Relaxed crystal structures

Ni(NH3)2Br2 (C2/m), relaxed in r2SCAN+rVV10:
{"group": "C2/m", "cell": {"a": 8.278, "b": 8.085, "c": 3.815, "beta": 91.05}, "sites": [["Ni", "2a", 0, 0, 0], ["N", "4i", 0.244, 0, 0.0043], ["H", "4i", 0.291, 0, 0.7598], ["H", "8j", 0.208, 0.3991, 0.8711], ["Br", "4h", 0, 0.2231, 0.5]]}

Ni(NH3)2Cl2 (C2/m), relaxed in r2SCAN+rVV10:
{"group": "C2/m", "cell": {"a": 7.904, "b": 7.865, "c": 3.623, "beta": 91.11}, "sites": [["Ni", "2a", 0, 0, 0], ["N", "4i", 0.2566, 0, 0.0065], ["H", "4i", 0.3055, 0, 0.7493], ["H", "8j", 0.1934, 0.3959, 0.8631], ["Cl", "4h", 0, 0.2135, 0.5]]}

Ni(NH3)2I2 (C2/m), relaxed in r2SCAN+rVV10:
{"group": "C2/m", "cell": {"a": 8.868, "b": 8.425, "c": 4.093, "beta": 91.31}, "sites": [["Ni", "2a", 0, 0, 0], ["N", "4i", 0.2275, 0, 0.0032], ["H", "4i", 0.2708, 0, 0.775], ["H", "8j", 0.2274, 0.4034, 0.8801], ["I", "4h", 0, 0.2333, 0.5]]}

Ni(NH3)2Br2 (Imm2), relaxed in r2SCAN+rVV10:
{"group": "Imm2", "cell": {"a": 8.493, "b": 5.386, "c": 5.365}, "sites": [["Ni", "2a", 0, 0, 0], ["Br", "2a", 0, 0, 0.5018], ["Br", "2b", 0, 0.5, 1.0018], ["N", "4c", 0.2324, 0, 0.9996], ["H", "4c", 0.2823, 0, 0.1731], ["H", "8e", 0.2806, 0.1503, 0.9131]]}

Ni(NH3)2Br2 (Imm2), relaxed in r2SCAN+rVV10:
{"group": "Imm2", "cell": {"a": 5.181, "b": 8.198, "c": 6.913}, "sites": [["Ni", "2a", 0, 0, 0], ["N", "4d", 0, 0.1913, 0.1777], ["H", "4d", 0, 0.1562, 0.3193], ["H", "8e", 0.158, 0.2644, 0.1613], ["Br", "2a", 0, 0, 0.6472], ["Br", "2b", 0, 0.5, 0.5298]]}

Ni(NH3)2I2 (Imm2), relaxed in r2SCAN+rVV10:
{"group": "Imm2", "cell": {"a": 5.606, "b": 8.557, "c": 7.25}, "sites": [["Ni", "2a", 0, 0, 0], ["N", "4d", 0, 0.1869, 0.1654], ["H", "4d", 0, 0.1571, 0.3016], ["H", "8e", 0.1462, 0.2563, 0.147], ["I", "2a", 0, 0, 0.6406], ["I", "2b", 0, 0.5, 0.5343]]}

Ni(NH3)2I2 (C2/m), relaxed in r2SCAN+rVV10:
{"group": "C2/m", "cell": {"a": 10.499, "b": 5.743, "c": 5.793, "beta": 121.93}, "sites": [["Ni", "2a", 0, 0, 0], ["N", "4i", 0.2213, 0, 0.2105], ["H", "4i", 0.2639, 0, 0.0874], ["H", "8j", 0.2318, 0.3581, 0.667], ["I", "2b", 0, 0.5, 0], ["I", "2c", 0, 0, 0.5]]}

Ni(NH3)2I2 (Imm2), relaxed in HSE06+D3:
{"group": "Imm2", "cell": {"a": 5.614, "b": 8.48, "c": 7.161}, "sites": [["Ni", "2a", 0, 0, 0], ["N", "4d", 0, 0.1928, 0.1616], ["H", "4d", 0, 0.1656, 0.3], ["H", "8e", 0.1457, 0.2622, 0.1409], ["I", "2a", 0, 0, 0.6331], ["I", "2b", 0, 0.5, 0.5418]]}

Ni(NH3)2Cl2 (Imm2), relaxed in r2SCAN+rVV10:
{"group": "Imm2", "cell": {"a": 4.872, "b": 8.035, "c": 6.683}, "sites": [["Ni", "2a", 0, 0, 0], ["N", "4d", 0, 0.1928, 0.1876], ["H", "4d", 0, 0.1539, 0.3327], ["H", "8e", 0.1676, 0.2678, 0.1726], ["Cl", "2a", 0, 0, 0.6542], ["Cl", "2b", 0, 0.5, 0.5246]]}

Ni(NH3)2I2 (P2/m), relaxed in r2SCAN+rVV10:
{"group": "P2/m", "cell": {"a": 6.189, "b": 4.107, "c": 6.029, "beta": 92.55}, "sites": [["Ni", "1a", 0, 0, 0], ["N", "2m", 0.2182, 0, 0.7615], ["H", "2m", 0.3742, 0, 0.8228], ["H", "4o", 0.2032, 0.1972, 0.6592], ["I", "2n", 0.2391, 0.5, 0.2253]]}

Ni(NH3)2I2 (C2), relaxed in r2SCAN+rVV10:
{"group": "C2", "cell": {"a": 8.412, "b": 9.252, "c": 6.043, "beta": 131.87}, "sites": [["Ni", "2a", 0, 0, 0], ["N", "4c", 0.1858, 0.1251, 0.9842], ["H", "4c", 0.1002, 0.2042, 0.8271], ["H", "4c", 0.1963, 0.6751, 0.8189], ["H", "4c", 0.2431, 0.5652, 0.0711], ["I", "4c", 0.2383, 0.3965, 0.475]]}
